Relaxed point defects in Y2Hf3N6 (C2/m)

Each is one defect in a periodic cell, named by the atoms that it adds and removes. Nearby atoms may have rearranged, and its site needn't be the most stable one. Unless it was free, the lattice is the bulk crystal's, which may come from another functional.

One N vacancy (Hf24N47Y16), relaxed in r2SCAN:
87
Lattice="-11.3062 0 -0.0041 1.8845 9.7356 -5.5123 0 -19.4712 0" pbc="T T T"
Y -0.932 -6.51 -5.503
Y -6.6 -3.246 -5.506
Y -3.757 1.647 -5.504
Y 1.872 1.614 -5.484
Y -0.945 3.243 -5.51
Y -6.611 6.533 -5.487
Y -3.76 8.088 -5.51
Y 1.875 8.076 -5.511
N 0.05 -11.45 -3.96
N -5.589 -11.449 -3.968
N -5.606 -8.027 -3.965
N 0.074 -8.003 -3.951
N -2.779 -6.585 -3.959
N -2.776 -3.16 -3.965
N -5.592 -1.711 -3.963
N 0.055 -1.712 -3.961
N -5.596 1.717 -3.965
N 0.058 1.714 -3.966
N -8.422 3.148 -3.968
N -2.772 3.156 -3.963
N -8.427 6.575 -3.963
N -2.769 6.575 -3.959
N -8.581 -9.736 -3.925
N -2.921 -9.738 -3.924
N -5.766 -4.872 -3.918
N -0.101 -4.875 -3.911
N -8.415 -3.163 -3.946
N -8.57 -0.007 -3.926
N -2.918 0.005 -3.93
N -5.755 4.869 -3.922
N -0.097 4.868 -3.917
Hf -4.718 -13.018 -2.752
Hf -1.879 -11.324 -2.761
Hf -4.724 -9.76 -2.777
Hf 0.929 -9.707 -2.778
Hf -4.727 -6.465 -2.777
Hf -1.923 -4.836 -2.787
Hf -10.352 -3.284 -2.77
Hf -4.681 -3.263 -2.777
Hf -7.536 -1.562 -2.762
Hf -1.867 -1.581 -2.764
Hf -10.357 -0.012 -2.757
Hf -4.704 -0.002 -2.758
Hf -7.525 1.591 -2.772
Hf -1.888 1.594 -2.764
Hf -4.709 3.28 -2.756
Hf -7.547 4.869 -2.773
Hf -1.891 4.875 -2.762
Hf 0.926 -13.017 -2.749
Hf -7.575 -11.342 -2.742
Hf -7.522 -8.204 -2.714
Hf -1.933 -8.159 -2.737
Hf 0.804 -6.437 -2.655
Hf -7.474 -4.765 -2.66
Hf 0.937 3.273 -2.749
N -9.324 -14.615 -1.587
N -3.672 -14.603 -1.591
N -6.656 -12.891 -1.553
N -0.995 -12.892 -1.551
N -9.472 -11.458 -1.554
N -3.833 -11.447 -1.554
N -6.516 -9.721 -1.608
N -0.849 -9.74 -1.59
N -9.465 -8.006 -1.589
N -3.818 -8.016 -1.555
N -6.679 -6.583 -1.587
N -9.325 -4.875 -1.611
N -3.672 -4.864 -1.596
N -1.006 -3.153 -1.561
N -9.477 -1.71 -1.558
N -3.828 -1.714 -1.56
N -6.496 -0.009 -1.597
N -0.84 -0.001 -1.584
N -9.479 1.71 -1.552
N -3.82 1.712 -1.556
N -6.655 -16.327 -1.546
N -0.992 -16.329 -1.545
N -0.989 -6.586 -1.543
N -6.655 -3.169 -1.549
Y -0.025 -17.883 -0.041
Y -5.637 -17.846 -0.003
Y -8.426 -16.256 -0.048
Y -2.822 -12.956 -0.015
Y -11.299 -11.38 -0.013
Y -5.658 -11.373 -0.009
Y -8.485 -6.508 -0.012
Y -2.826 -3.227 -0.005
